Relaxed structures: P213 RuSi(110) on P42/mnm SnO2(110)

2 cells of RuSi(110) on 3 of SnO2(110), with [1-10] along [1-10]; the film is strained by +2.3% and +1.1% in the plane and −1.3% along its normal. The learned potential PET-MAD placed the film on the substrate, for up to three pairs of terminations. DFT then relaxed up to 6 Å on each side of the interface, with the rest of the substrate held and the rest of the film rigid, and the same atoms of each slab alone.

The interface (72 O, 56 Ru, 56 Si and 36 Sn atoms), relaxed in r2SCAN+rVV10:
220
Lattice="0 6.7203 0 -9.6145 0 0 0 0 56" pbc="T T F"
O -6.411 0 6.622
O -3.206 0 6.622
O -0.001 0 6.622
O -8.012 2.111 7.795
O -4.807 2.111 7.795
O -1.602 2.111 7.795
O -8.013 4.6 7.792
O -4.808 4.6 7.792
O -1.603 4.6 7.792
Sn -8.012 6.716 7.787
Sn -4.808 6.716 7.787
Sn -1.603 6.716 7.787
Sn -6.411 3.356 8.057
Sn -3.206 3.356 8.057
Sn -0.001 3.356 8.057
O -9.613 6.716 9.235
O -6.408 6.716 9.235
O -3.203 6.716 9.235
O -6.41 3.359 10.05
O -3.205 3.359 10.05
O -0.001 3.359 10.05
O -8.012 1.313 11.328
O -4.807 1.313 11.328
O -1.602 1.313 11.328
O -8.012 5.403 11.329
O -4.807 5.403 11.329
O -1.603 5.403 11.329
Sn -6.41 6.718 11.281
Sn -3.205 6.718 11.281
Sn 0 6.718 11.281
Sn -8.012 3.358 11.37
Sn -4.808 3.358 11.37
Sn -1.603 3.358 11.37
O -6.41 3.36 12.627
O -3.205 3.36 12.627
O 0 3.36 12.627
O -6.41 0 13.375
O -3.205 0 13.375
O 0 0 13.375
Sn -8.012 0 14.681
Sn -4.807 0 14.681
Sn -1.602 0 14.681
O -8.012 2.054 14.681
O -4.807 2.054 14.681
O -1.602 2.054 14.681
Sn -6.41 3.36 14.681
Sn -3.205 3.36 14.681
Sn 0 3.36 14.681
O -8.012 4.666 14.681
O -4.807 4.666 14.681
O -1.602 4.666 14.681
O -6.41 0 15.987
O -3.205 0 15.987
O 0 0 15.987
O -6.41 3.36 16.735
O -3.205 3.36 16.735
O 0 3.36 16.735
Sn -6.41 0 18.041
Sn -3.205 0 18.041
Sn 0 0 18.041
O -8.012 1.306 18.041
O -4.807 1.306 18.041
O -1.602 1.306 18.041
Sn -8.012 3.36 18.041
Sn -4.807 3.36 18.041
Sn -1.602 3.36 18.041
O -8.012 5.414 18.041
O -4.807 5.414 18.041
O -1.602 5.414 18.041
O -6.41 3.36 19.347
O -3.205 3.36 19.347
O 0 3.36 19.347
O -6.41 0 20.095
O -3.205 0 20.095
O 0 0 20.095
O -8.01 2.053 21.406
O -4.803 2.054 21.422
O -1.61 2.05 21.407
Sn -6.408 3.36 21.388
Sn -3.205 3.359 21.398
Sn -0.004 3.359 21.363
O -8.009 4.659 21.385
O -4.803 4.658 21.393
O -1.611 4.659 21.377
Sn -8.006 6.715 21.439
Sn -4.818 6.714 21.402
Sn -1.595 6.713 21.393
O -6.389 6.684 22.741
O -3.207 6.694 22.7
O -0.013 6.686 22.714
O -6.406 3.405 23.441
O -0.024 3.409 23.386
O -3.198 3.402 23.477
O -8.022 1.338 24.558
Sn -8.06 3.372 24.648
Sn -3.188 0.024 24.716
O -4.82 1.348 24.661
O -1.572 1.34 24.663
Sn -4.818 3.354 24.725
Sn -1.556 3.384 24.722
O -8.002 5.408 24.721
Sn -9.606 0.027 24.794
O -4.826 5.36 24.826
O -1.583 5.416 24.758
Sn -6.413 0.027 24.852
O -9.585 3.364 26.047
O -6.554 3.212 26.072
O -3.106 3.155 26.123
Si -8.181 0.01 27.276
Si -3.499 6.62 27.274
Ru -1.003 0.69 27.698
Ru -5.814 0.775 27.684
Si -2.563 2.919 27.736
Si -7.08 2.992 27.698
Ru -0.007 3.418 28.235
Ru -4.805 3.453 28.555
Ru -7.235 5.152 28.711
Ru -2.426 5.152 28.716
Si -0.06 5.664 29.153
Si -4.908 5.757 29.235
Ru -8.304 1.076 29.335
Ru -3.437 1.068 29.289
Si -0.896 1.821 29.802
Si -5.727 1.761 29.886
Si -8.171 3.522 30.286
Si -3.273 3.496 30.359
Si -7.322 6.208 30.935
Si -2.477 6.198 30.925
Ru -0.997 4.25 30.958
Ru -5.862 4.292 31.013
Ru -9.496 0.13 31.743
Ru -4.681 0.145 31.726
Ru -7.102 1.802 31.783
Ru -2.267 1.779 31.767
Si -4.854 2.399 32.572
Si -0.047 2.399 32.572
Ru -8.259 4.344 32.562
Ru -3.452 4.344 32.562
Si -5.667 5.178 33.152
Si -0.86 5.178 33.152
Si -8.074 0.112 33.632
Si -3.266 0.112 33.632
Ru -5.856 0.94 34.224
Ru -1.048 0.94 34.224
Si -7.251 2.887 34.212
Si -2.444 2.887 34.212
Ru -9.484 3.495 35.003
Ru -4.676 3.495 35.003
Ru -7.082 5.151 35.059
Ru -2.275 5.151 35.059
Ru -8.259 0.984 35.842
Ru -3.452 0.984 35.842
Si -4.854 5.759 35.852
Si -0.047 5.759 35.852
Si -5.667 1.817 36.433
Si -0.86 1.817 36.433
Si -8.074 3.472 36.913
Si -3.266 3.472 36.913
Ru -5.856 4.3 37.505
Ru -1.048 4.3 37.505
Si -7.251 6.247 37.493
Si -2.444 6.247 37.493
Ru -9.484 0.135 38.284
Ru -4.676 0.135 38.284
Ru -7.082 1.791 38.339
Ru -2.275 1.791 38.339
Si -4.854 2.399 39.133
Si -0.047 2.399 39.133
Ru -8.259 4.344 39.123
Ru -3.452 4.344 39.123
Si -5.667 5.178 39.714
Si -0.86 5.178 39.714
Si -8.074 0.112 40.194
Si -3.266 0.112 40.194
Ru -5.856 0.94 40.785
Ru -1.048 0.94 40.785
Si -7.251 2.887 40.774
Si -2.444 2.887 40.774
Ru -9.484 3.495 41.564
Ru -4.676 3.495 41.564
Ru -7.082 5.151 41.62
Ru -2.275 5.151 41.62
Ru -8.259 0.984 42.404
Ru -3.452 0.984 42.404
Si -4.854 5.759 42.414
Si -0.047 5.759 42.414
Si -5.667 1.817 42.995
Si -0.86 1.817 42.995
Si -8.074 3.472 43.475
Si -3.266 3.472 43.475
Ru -5.856 4.3 44.066
Ru -1.048 4.3 44.066
Si -7.251 6.247 44.054
Si -2.444 6.247 44.054
Ru -9.493 0.137 44.819
Ru -4.686 0.137 44.819
Ru -7.09 1.803 44.886
Ru -2.283 1.803 44.886
Si -4.882 2.451 45.695
Si -0.075 2.451 45.695
Ru -8.24 4.349 45.683
Ru -3.433 4.349 45.683
Si -5.705 5.138 46.279
Si -0.897 5.138 46.279
Si -8.087 0.21 46.713
Si -3.28 0.21 46.713
Ru -5.85 0.892 47.255
Ru -1.043 0.892 47.255
Si -7.283 2.961 47.526
Si -2.476 2.961 47.526
Ru -4.814 3.513 48.042
Ru -0.007 3.513 48.042
Ru -7.166 5.278 48.163
Ru -2.359 5.278 48.163
Si -9.584 5.83 48.714
Si -4.777 5.83 48.714
Ru -8.206 1.126 48.891
Ru -3.398 1.126 48.891
Si -5.767 1.745 49.423
Si -0.96 1.745 49.423

The strained slab of P213 RuSi(110) alone (56 Ru and 56 Si atoms), relaxed in r2SCAN+rVV10:
112
Lattice="0 6.7203 0 -9.6145 0 0 0 0 35.84" pbc="T T F"
Si -8.19 0.149 6.793
Si -3.383 0.149 6.793
Ru -5.839 0.844 7.342
Ru -1.032 0.844 7.342
Si -7.193 2.835 7.422
Si -2.386 2.835 7.422
Ru -9.552 3.382 8.072
Ru -4.745 3.382 8.072
Ru -7.207 5.114 8.185
Ru -2.399 5.114 8.185
Si -4.876 5.691 8.685
Si -0.069 5.691 8.686
Ru -8.266 0.987 8.983
Ru -3.459 0.987 8.983
Si -5.695 1.73 9.496
Si -0.887 1.73 9.496
Si -8.082 3.467 9.927
Si -3.275 3.467 9.927
Ru -5.843 4.291 10.544
Ru -1.036 4.291 10.544
Si -7.284 6.186 10.539
Si -2.477 6.186 10.539
Ru -9.49 0.11 11.362
Ru -4.683 0.11 11.362
Ru -7.077 1.777 11.41
Ru -2.27 1.777 11.41
Si -4.849 2.38 12.177
Si -0.042 2.38 12.177
Ru -8.254 4.325 12.167
Ru -3.447 4.325 12.167
Si -5.662 5.159 12.758
Si -0.855 5.159 12.758
Si -8.069 0.093 13.238
Si -3.261 0.093 13.238
Ru -5.851 0.921 13.829
Ru -1.043 0.921 13.829
Si -7.246 2.868 13.817
Si -2.439 2.868 13.817
Ru -9.479 3.476 14.608
Ru -4.671 3.476 14.608
Ru -7.077 5.132 14.664
Ru -2.27 5.132 14.664
Ru -8.254 0.965 15.448
Ru -3.447 0.965 15.448
Si -4.849 5.74 15.458
Si -0.042 5.74 15.458
Si -5.662 1.798 16.039
Si -0.855 1.798 16.039
Si -8.069 3.453 16.518
Si -3.261 3.453 16.518
Ru -5.851 4.281 17.11
Ru -1.043 4.281 17.11
Si -7.246 6.229 17.098
Si -2.439 6.229 17.098
Ru -9.479 0.116 17.889
Ru -4.671 0.116 17.889
Ru -7.077 1.772 17.945
Ru -2.27 1.772 17.945
Si -4.849 2.38 18.739
Si -0.042 2.38 18.739
Ru -8.254 4.325 18.729
Ru -3.447 4.325 18.729
Si -5.662 5.159 19.32
Si -0.855 5.159 19.32
Si -8.069 0.093 19.799
Si -3.261 0.093 19.799
Ru -5.851 0.921 20.391
Ru -1.043 0.921 20.391
Si -7.246 2.868 20.379
Si -2.439 2.868 20.379
Ru -9.479 3.476 21.17
Ru -4.671 3.476 21.17
Ru -7.077 5.132 21.226
Ru -2.27 5.132 21.226
Ru -8.254 0.965 22.01
Ru -3.447 0.965 22.01
Si -4.849 5.74 22.02
Si -0.042 5.74 22.02
Si -5.662 1.798 22.6
Si -0.855 1.798 22.6
Si -8.069 3.453 23.08
Si -3.261 3.453 23.08
Ru -5.851 4.281 23.672
Ru -1.043 4.281 23.672
Si -7.246 6.229 23.66
Si -2.439 6.229 23.66
Ru -9.488 0.118 24.424
Ru -4.681 0.118 24.424
Ru -7.085 1.784 24.491
Ru -2.278 1.784 24.491
Si -4.877 2.432 25.3
Si -0.07 2.432 25.3
Ru -8.235 4.33 25.289
Ru -3.428 4.33 25.289
Si -5.7 5.119 25.885
Si -0.892 5.119 25.885
Si -8.082 0.191 26.319
Si -3.275 0.191 26.319
Ru -5.845 0.874 26.86
Ru -1.038 0.874 26.86
Si -7.278 2.942 27.132
Si -2.471 2.942 27.132
Ru -4.809 3.494 27.648
Ru -0.002 3.494 27.648
Ru -7.161 5.259 27.769
Ru -2.354 5.259 27.769
Si -9.579 5.811 28.32
Si -4.772 5.811 28.32
Ru -8.201 1.107 28.496
Ru -3.393 1.107 28.496
Si -5.762 1.726 29.028
Si -0.955 1.726 29.028
